Relaxed structures from a DFT study of benzotriazole adsorbed on Ru(0001), with a full layer of H in fcc hollows

They can include metastable forms and reference structures, such as a clean host or a free molecule. Learned potentials proposed many of the starting structures, and made any amorphous part.

A slab (C6H21N3Ru64), relaxed in r2SCAN+rVV10 with the first 32 atoms held:
94
Lattice="10.788 0 0 -5.394 9.3427 0 0 0 28" pbc="T T F"
Ru 0 1.557 5
Ru 2.697 1.557 5
Ru 5.394 1.557 5
Ru 8.091 1.557 5
Ru -1.349 3.893 5
Ru 1.349 3.893 5
Ru 4.045 3.893 5
Ru 6.743 3.893 5
Ru -2.697 6.229 5
Ru 0 6.229 5
Ru 2.697 6.229 5
Ru 5.394 6.229 5
Ru -4.045 8.564 5
Ru -1.349 8.564 5
Ru 1.349 8.564 5
Ru 4.045 8.564 5
Ru 1.349 0.779 7.126
Ru 4.045 0.779 7.126
Ru 6.743 0.779 7.126
Ru 9.44 0.779 7.126
Ru 0 3.114 7.126
Ru 2.697 3.114 7.126
Ru 5.394 3.114 7.126
Ru 8.091 3.114 7.126
Ru -1.349 5.45 7.126
Ru 1.349 5.45 7.126
Ru 4.045 5.45 7.126
Ru 6.743 5.45 7.126
Ru -2.697 7.786 7.126
Ru 0 7.786 7.126
Ru 2.697 7.786 7.126
Ru 5.394 7.786 7.126
Ru 0.004 1.555 9.232
Ru 2.703 1.555 9.231
Ru 5.399 1.554 9.234
Ru 8.096 1.554 9.23
Ru -1.344 3.889 9.232
Ru 1.353 3.89 9.232
Ru 4.051 3.89 9.232
Ru 6.748 3.889 9.232
Ru -2.692 6.224 9.232
Ru 0.005 6.226 9.232
Ru 2.702 6.226 9.232
Ru 5.4 6.226 9.233
Ru -4.041 8.562 9.234
Ru -1.343 8.562 9.232
Ru 1.353 8.562 9.232
Ru 4.05 8.562 9.232
Ru 1.356 0.774 11.335
Ru 4.056 0.775 11.336
Ru 6.747 0.773 11.339
Ru 9.446 0.774 11.339
Ru 0.008 3.11 11.339
Ru 2.707 3.11 11.337
Ru 5.401 3.11 11.339
Ru 8.097 3.11 11.338
Ru -1.341 5.447 11.337
Ru 1.355 5.447 11.337
Ru 4.052 5.444 11.337
Ru 6.75 5.445 11.336
Ru -2.689 7.78 11.334
Ru 0.007 7.782 11.338
Ru 2.704 7.781 11.338
Ru 5.402 7.78 11.336
H 0.009 0.007 12.366
H -1.34 2.329 12.376
H 1.362 2.333 12.374
H 4.056 2.338 12.375
H 6.751 2.334 12.376
H -2.679 4.658 12.369
H 0.008 4.666 12.376
H 2.709 4.665 12.374
H 5.396 4.663 12.371
H -4.029 7.003 12.357
H -1.336 6.998 12.367
H 1.361 7.002 12.375
H 4.043 6.994 12.367
H -2.695 9.331 12.351
H 0.015 9.336 12.375
H 2.711 9.335 12.376
H 1.414 1.287 14.906
N 1.934 0.428 14.993
N 3.292 0.475 14.989
C 5.627 7.887 15.046
C -3.902 8.488 15.037
H 4.71 8.461 15.013
N -1.646 8.613 15.039
H 6.726 4.664 15.143
C 6.801 5.744 15.12
H -1.826 5.77 15.126
H 4.662 5.987 15.087
C -2.744 6.346 15.112
C 5.614 6.504 15.09
C -2.71 7.742 15.068

A slab (C6H21N3Ru64), relaxed in r2SCAN+rVV10 with the first 32 atoms held:
94
Lattice="10.788 0 0 -5.394 9.3427 0 0 0 28" pbc="T T F"
Ru 0 1.557 5
Ru 2.697 1.557 5
Ru 5.394 1.557 5
Ru 8.091 1.557 5
Ru -1.349 3.893 5
Ru 1.349 3.893 5
Ru 4.045 3.893 5
Ru 6.743 3.893 5
Ru -2.697 6.229 5
Ru 0 6.229 5
Ru 2.697 6.229 5
Ru 5.394 6.229 5
Ru -4.045 8.564 5
Ru -1.349 8.564 5
Ru 1.349 8.564 5
Ru 4.045 8.564 5
Ru 1.349 0.779 7.126
Ru 4.045 0.779 7.126
Ru 6.743 0.779 7.126
Ru 9.44 0.779 7.126
Ru 0 3.114 7.126
Ru 2.697 3.114 7.126
Ru 5.394 3.114 7.126
Ru 8.091 3.114 7.126
Ru -1.349 5.45 7.126
Ru 1.349 5.45 7.126
Ru 4.045 5.45 7.126
Ru 6.743 5.45 7.126
Ru -2.697 7.786 7.126
Ru 0 7.786 7.126
Ru 2.697 7.786 7.126
Ru 5.394 7.786 7.126
Ru 0.004 1.555 9.232
Ru 2.703 1.555 9.232
Ru 5.399 1.555 9.232
Ru 8.096 1.555 9.234
Ru -1.344 3.889 9.232
Ru 1.353 3.89 9.232
Ru 4.051 3.89 9.232
Ru 6.748 3.89 9.23
Ru -2.692 6.226 9.232
Ru 0.005 6.225 9.232
Ru 2.703 6.226 9.232
Ru 5.399 6.225 9.231
Ru -4.04 8.561 9.234
Ru -1.344 8.562 9.234
Ru 1.354 8.562 9.232
Ru 4.05 8.562 9.232
Ru 1.357 0.776 11.335
Ru 4.053 0.775 11.336
Ru 6.751 0.774 11.34
Ru 9.446 0.776 11.336
Ru 0.007 3.11 11.338
Ru 2.704 3.111 11.337
Ru 5.402 3.109 11.338
Ru 8.101 3.108 11.339
Ru -1.34 5.447 11.338
Ru 1.355 5.445 11.337
Ru 4.053 5.446 11.339
Ru 6.75 5.445 11.339
Ru -2.689 7.782 11.336
Ru 0.009 7.782 11.337
Ru 2.703 7.784 11.337
Ru 5.402 7.782 11.334
H 2.702 0.001 12.357
H -1.34 2.335 12.376
H 1.358 2.335 12.367
H 4.058 2.341 12.369
H 6.75 2.327 12.376
H -2.687 4.671 12.376
H 0.008 4.668 12.375
H 2.709 4.665 12.376
H 5.406 4.665 12.376
H -1.327 6.996 12.368
H 1.358 7.003 12.374
H 4.051 7.002 12.372
H 6.745 6.993 12.367
H -5.377 9.334 12.352
H 0.016 9.333 12.371
H 2.7 9.334 12.375
H 5.049 7.426 14.907
N 10.089 0.098 14.993
N 0.057 1.141 15.045
H -2.775 6.862 15.012
C -2.799 7.944 15.047
N 5.481 8.331 14.994
C -3.993 8.666 15.039
C 1.37 0.73 15.073
C 3.741 0.759 15.124
H 4.685 1.29 15.148
C 2.555 1.468 15.117
H 2.532 2.551 15.133
H -0.681 8.182 15.089
C -1.636 8.693 15.093

A slab (C6H21N3Ru64), relaxed in r2SCAN+rVV10 with the first 32 atoms held:
94
Lattice="10.788 0 0 -5.394 9.3427 0 0 0 28" pbc="T T F"
Ru 0 1.557 5
Ru 2.697 1.557 5
Ru 5.394 1.557 5
Ru 8.091 1.557 5
Ru -1.349 3.893 5
Ru 1.349 3.893 5
Ru 4.045 3.893 5
Ru 6.743 3.893 5
Ru -2.697 6.229 5
Ru 0 6.229 5
Ru 2.697 6.229 5
Ru 5.394 6.229 5
Ru -4.045 8.564 5
Ru -1.349 8.564 5
Ru 1.349 8.564 5
Ru 4.045 8.564 5
Ru 1.349 0.779 7.126
Ru 4.045 0.779 7.126
Ru 6.743 0.779 7.126
Ru 9.44 0.779 7.126
Ru 0 3.114 7.126
Ru 2.697 3.114 7.126
Ru 5.394 3.114 7.126
Ru 8.091 3.114 7.126
Ru -1.349 5.45 7.126
Ru 1.349 5.45 7.126
Ru 4.045 5.45 7.126
Ru 6.743 5.45 7.126
Ru -2.697 7.786 7.126
Ru 0 7.786 7.126
Ru 2.697 7.786 7.126
Ru 5.394 7.786 7.126
Ru 0.004 1.554 9.224
Ru 2.704 1.556 9.226
Ru 5.401 1.555 9.23
Ru 8.091 1.554 9.231
Ru -1.343 3.889 9.238
Ru 1.357 3.892 9.226
Ru 4.048 3.885 9.242
Ru 6.747 3.889 9.237
Ru -2.692 6.225 9.24
Ru 0.003 6.228 9.232
Ru 2.703 6.226 9.234
Ru 5.396 6.226 9.235
Ru -4.038 8.561 9.234
Ru -1.343 8.561 9.23
Ru 1.352 8.562 9.234
Ru 4.05 8.56 9.232
Ru 1.352 0.797 11.296
Ru 4.04 0.781 11.346
Ru 6.751 0.774 11.343
Ru 9.462 0.781 11.331
Ru 0.02 3.101 11.306
Ru 2.676 3.095 11.323
Ru 5.402 3.112 11.342
Ru 8.095 3.116 11.34
Ru -1.348 5.444 11.34
Ru 1.358 5.428 11.34
Ru 4.056 5.448 11.342
Ru 6.746 5.446 11.341
Ru -2.693 7.774 11.339
Ru 0.007 7.781 11.341
Ru 2.704 7.782 11.342
Ru 5.401 7.777 11.334
H 0.018 0.015 12.347
H 2.717 0.011 12.354
H 5.389 0.004 12.379
H -1.314 2.337 12.357
H 4.057 2.306 12.368
H 6.761 2.323 12.384
H 0.035 4.643 12.38
H -2.686 4.662 12.387
H 2.691 4.672 12.367
H 5.393 4.659 12.386
H -4.03 7.007 12.379
H -1.339 7.002 12.383
H 1.359 6.997 12.371
H 4.046 7.007 12.382
H 2.702 9.336 12.367
H 0.344 3.572 14.248
H 3.411 1.181 14.418
N 2.14 2.718 14.437
N 0.823 2.743 14.59
N 2.476 1.461 14.697
C 0.287 1.51 14.848
C 1.394 0.649 14.908
H 8.917 1.7 14.889
C 9.771 1.043 14.981
H -3.293 7.951 15.085
C -4.143 8.62 15.095
C 5.346 8.158 15.223
H 3.244 8.599 15.238
C 4.239 9.022 15.173
H 5.174 7.094 15.328

A slab (C6H21N3Ru64), relaxed in rev-vdW-DF2 with the first 32 atoms held:
94
Lattice="10.8452 0 0 -5.4226 9.3922 0 0 0 28.1484" pbc="T T F"
Ru 0 1.565 5.027
Ru 2.711 1.565 5.027
Ru 5.423 1.565 5.027
Ru 8.134 1.565 5.027
Ru -1.356 3.914 5.027
Ru 1.356 3.914 5.027
Ru 4.066 3.914 5.027
Ru 6.779 3.914 5.027
Ru -2.711 6.262 5.027
Ru 0 6.262 5.027
Ru 2.711 6.262 5.027
Ru 5.423 6.262 5.027
Ru -4.066 8.609 5.027
Ru -1.356 8.609 5.027
Ru 1.356 8.609 5.027
Ru 4.066 8.609 5.027
Ru 1.356 0.783 7.164
Ru 4.066 0.783 7.164
Ru 6.779 0.783 7.164
Ru 9.49 0.783 7.164
Ru 0 3.131 7.164
Ru 2.711 3.131 7.164
Ru 5.423 3.131 7.164
Ru 8.134 3.131 7.164
Ru -1.356 5.479 7.164
Ru 1.356 5.479 7.164
Ru 4.066 5.479 7.164
Ru 6.779 5.479 7.164
Ru -2.711 7.827 7.164
Ru 0 7.827 7.164
Ru 2.711 7.827 7.164
Ru 5.423 7.827 7.164
Ru 0.005 1.563 9.28
Ru 2.717 1.563 9.279
Ru 5.428 1.562 9.281
Ru 8.139 1.562 9.279
Ru -1.35 3.91 9.281
Ru 1.36 3.911 9.281
Ru 4.072 3.91 9.28
Ru 6.783 3.91 9.28
Ru -2.706 6.258 9.279
Ru 0.005 6.259 9.281
Ru 2.716 6.259 9.281
Ru 5.428 6.259 9.281
Ru -4.062 8.607 9.281
Ru -1.35 8.607 9.28
Ru 1.36 8.607 9.281
Ru 4.071 8.607 9.28
Ru 1.362 0.779 11.393
Ru 4.077 0.779 11.394
Ru 6.783 0.778 11.398
Ru 9.496 0.779 11.397
Ru 0.007 3.127 11.397
Ru 2.72 3.126 11.397
Ru 5.429 3.127 11.398
Ru 8.14 3.127 11.397
Ru -1.349 5.476 11.395
Ru 1.362 5.477 11.396
Ru 4.073 5.475 11.395
Ru 6.785 5.476 11.394
Ru -2.704 7.822 11.392
Ru 0.007 7.824 11.397
Ru 2.718 7.823 11.397
Ru 5.43 7.822 11.394
H 0.01 0.005 12.435
H -1.348 2.343 12.443
H 1.369 2.342 12.443
H 4.076 2.349 12.443
H 6.785 2.346 12.443
H -2.697 4.686 12.437
H 0.007 4.692 12.443
H 2.723 4.69 12.442
H 5.426 4.689 12.439
H -4.053 7.042 12.43
H -1.348 7.036 12.435
H 1.368 7.039 12.443
H 4.068 7.034 12.437
H -2.708 9.381 12.421
H 0.013 9.388 12.442
H 2.723 9.385 12.444
H 1.836 1.329 15.04
N 3.616 0.292 15.098
N 2.254 0.406 15.122
N -1.497 8.424 15.139
H -2.014 5.611 15.227
C 6.671 5.845 15.243
C -2.863 6.296 15.223
H 4.564 6.342 15.232
C 5.579 6.744 15.227
C -2.662 7.684 15.182
C 5.758 8.121 15.188
C -3.761 8.572 15.167
H 4.909 8.806 15.167
H 6.468 4.772 15.265

A slab (C6H21N3Ru64), relaxed in vdW-DF2 with the first 32 atoms held:
94
Lattice="11.1785 0 0 -5.5893 9.6809 0 0 0 29.0136" pbc="T T F"
Ru 0 1.613 5.181
Ru 2.795 1.613 5.181
Ru 5.589 1.613 5.181
Ru 8.384 1.613 5.181
Ru -1.398 4.034 5.181
Ru 1.398 4.034 5.181
Ru 4.191 4.034 5.181
Ru 6.987 4.034 5.181
Ru -2.795 6.455 5.181
Ru 0 6.455 5.181
Ru 2.795 6.455 5.181
Ru 5.589 6.455 5.181
Ru -4.191 8.874 5.181
Ru -1.398 8.874 5.181
Ru 1.398 8.874 5.181
Ru 4.191 8.874 5.181
Ru 1.398 0.807 7.384
Ru 4.191 0.807 7.384
Ru 6.987 0.807 7.384
Ru 9.782 0.807 7.384
Ru 0 3.227 7.384
Ru 2.795 3.227 7.384
Ru 5.589 3.227 7.384
Ru 8.384 3.227 7.384
Ru -1.398 5.647 7.384
Ru 1.398 5.647 7.384
Ru 4.191 5.647 7.384
Ru 6.987 5.647 7.384
Ru -2.795 8.068 7.384
Ru 0 8.068 7.384
Ru 2.795 8.068 7.384
Ru 5.589 8.068 7.384
Ru 0.005 1.611 9.565
Ru 2.801 1.611 9.565
Ru 5.595 1.61 9.567
Ru 8.389 1.61 9.565
Ru -1.392 4.03 9.566
Ru 1.403 4.03 9.566
Ru 4.198 4.03 9.566
Ru 6.992 4.03 9.565
Ru -2.788 6.449 9.564
Ru 0.005 6.451 9.566
Ru 2.8 6.451 9.567
Ru 5.595 6.451 9.566
Ru -4.187 8.871 9.565
Ru -1.39 8.872 9.565
Ru 1.403 8.872 9.567
Ru 4.197 8.872 9.565
Ru 1.403 0.804 11.744
Ru 4.202 0.803 11.745
Ru 6.991 0.802 11.749
Ru 9.787 0.803 11.748
Ru 0.007 3.223 11.749
Ru 2.803 3.223 11.748
Ru 5.596 3.223 11.749
Ru 8.389 3.224 11.748
Ru -1.391 5.645 11.747
Ru 1.403 5.645 11.748
Ru 4.198 5.643 11.747
Ru 6.993 5.643 11.744
Ru -2.787 8.062 11.74
Ru 0.006 8.065 11.748
Ru 2.801 8.064 11.749
Ru 5.595 8.063 11.743
H 0.008 0.003 12.767
H -1.392 2.416 12.772
H 1.407 2.414 12.775
H 4.198 2.423 12.77
H 6.991 2.419 12.772
H -2.784 4.834 12.768
H 0.004 4.837 12.772
H 2.803 4.836 12.771
H 5.592 4.836 12.769
H -4.182 7.26 12.753
H -1.393 7.255 12.764
H 1.406 7.257 12.771
H 4.193 7.253 12.768
H -2.796 9.672 12.75
H 0.01 9.677 12.77
H 2.804 9.676 12.772
H 1.704 1.265 15.532
N 3.568 0.347 15.589
N 2.178 0.377 15.616
N -1.639 8.782 15.641
C -2.88 6.566 15.747
C -2.766 7.967 15.695
C 5.959 8.249 15.701
C -3.922 8.787 15.675
H 5.076 8.874 15.676
H 6.884 4.955 15.803
H -1.996 5.941 15.754
C 7.016 6.029 15.773
H 4.886 6.399 15.762
C 5.866 6.861 15.751
